Relaxed crystal structures

LuCl3 (P63/mmc), relaxed in rev-vdW-DF2:
{"group": "P6_3/mmc", "cell": {"a": 9.084, "c": 3.494}, "sites": [["Lu", "2c", "1/3", "2/3", 0.25], ["Cl", "6h", 0.7898, 0.5796, 0.25]]}

LuCl3 (C2/m), relaxed in rev-vdW-DF2:
{"group": "C2/m", "cell": {"a": 6.671, "b": 11.518, "c": 6.362, "beta": 110.38}, "sites": [["Lu", "4g", 0, 0.1664, 0], ["Cl", "4i", 0.2214, 0, 0.2489], ["Cl", "8j", 0.2419, 0.1775, 0.7577]]}

LuOCl (R-3m), relaxed in rev-vdW-DF2:
{"group": "R-3m", "cell": {"a": 3.706, "c": 27.778}, "sites": [["Lu", "6c", 0, 0, 0.116], ["O", "6c", 0, 0, 0.1968], ["Cl", "6c", 0, 0, 0.3874]]}

LuRhCl6 (P312), relaxed in rev-vdW-DF2:
{"group": "P312", "cell": {"a": 6.206, "c": 6}, "sites": [["Rh", "1a", 0, 0, 0], ["Lu", "1c", "1/3", "2/3", 0], ["Cl", "6l", 0.3078, 0.3054, 0.2353]]}

Lu(NO2)Cl2 (Amm2), relaxed in rev-vdW-DF2:
{"group": "Amm2", "cell": {"a": 3.867, "b": 11.571, "c": 5.323}, "sites": [["Lu", "2a", 0, 0, 0], ["Cl", "4e", 0.5, 0.1469, 0.934], ["O", "4d", 0, 0.092, 0.4019], ["N", "2a", 0, 0, 0.53]]}

Lu(NO2)Cl2 (P-1), relaxed in rev-vdW-DF2:
{"group": "P-1", "cell": {"a": 6.711, "b": 6.21, "c": 6.409, "alpha": 98.11, "beta": 84.11, "gamma": 114.14}, "sites": [["Lu", "2i", 0.1862, 0.3407, 0.0282], ["O", "2i", 0.2854, 0.2514, 0.357], ["O", "2i", 0.0542, 0.9759, 0.1696], ["N", "2i", 0.1673, 1.038, 0.3433], ["Cl", "2i", 0.5041, 0.2489, 0.839], ["Cl", "2i", 0.8747, 0.4204, 0.2484]]}

Lu2(NO2)Cl5 (P1), relaxed in rev-vdW-DF2:
{"group": "P1", "cell": {"a": 6.675, "b": 6.38, "c": 6.259, "alpha": 91.17, "beta": 85.45, "gamma": 114.98}, "sites": [["Lu", "1a", 0, 0, 0], ["Lu", "1a", 0.6388, 0.3321, 0.9595], ["O", "1a", 0.1293, 0.8637, 0.3099], ["O", "1a", 0.8666, 0.6267, 0.1451], ["N", "1a", 1.0028, 0.6587, 0.3026], ["Cl", "1a", 0.7194, 0.6992, 0.735], ["Cl", "1a", 0.3371, -0.0145, 0.7776], ["Cl", "1a", 0.6901, 0.0584, 0.2336], ["Cl", "1a", 0.3062, 0.3701, 0.1678], ["Cl", "1a", 0.9659, 0.2944, 0.7379]]}

Lu2(NO2)Cl5 (Cm), relaxed in rev-vdW-DF2:
{"group": "Cm", "cell": {"a": 6.7, "b": 12.558, "c": 6.334, "beta": 110.42}, "sites": [["Lu", "4b", 0, 0.1737, 0], ["O", "4b", 0.2426, 0.0846, 0.2671], ["N", "2a", 0.3319, 0, 0.3619], ["Cl", "2a", 0.8447, 0, 0.7807], ["Cl", "4b", 0.2287, 0.1908, 0.7459], ["Cl", "4b", 0.7349, 0.1645, 0.2141]]}

Lu2OBrCl5 (Cm), no spin, relaxed in rev-vdW-DF2:
{"group": "Cm", "cell": {"a": 6.823, "b": 11.359, "c": 6.703, "beta": 111.91}, "sites": [["Lu", "4b", 0, 0.167, 0], ["O", "2a", 0.1277, 0, 0.1436], ["Br", "2a", 0.3852, 0, 0.3872], ["Cl", "2a", 0.7639, 0, 0.7431], ["Cl", "4b", 0.224, 0.1808, 0.7621], ["Cl", "4b", 0.7708, 0.1814, 0.2361]]}

Lu2OBrCl5 (Cm), relaxed in rev-vdW-DF2:
{"group": "Cm", "cell": {"a": 6.823, "b": 11.359, "c": 6.703, "beta": 111.91}, "sites": [["Lu", "4b", 0, 0.167, 0], ["O", "2a", 0.1277, 0, 0.1436], ["Br", "2a", 0.3852, 0, 0.3872], ["Cl", "2a", 0.7639, 0, 0.7431], ["Cl", "4b", 0.224, 0.1808, 0.7621], ["Cl", "4b", 0.7708, 0.1814, 0.2361]]}

Lu2OBrCl5 (Cm), relaxed in r2SCAN+D4:
{"group": "Cm", "cell": {"a": 6.782, "b": 11.367, "c": 6.852, "beta": 112.02}, "sites": [["Lu", "4b", 0, 0.1661, 0], ["O", "2a", 0.1305, 0, 0.1416], ["Br", "2a", 0.3777, 0, 0.3835], ["Cl", "2a", 0.7622, 0, 0.7531], ["Cl", "4b", 0.2254, 0.1807, 0.769], ["Cl", "4b", 0.7727, 0.1827, 0.2316]]}
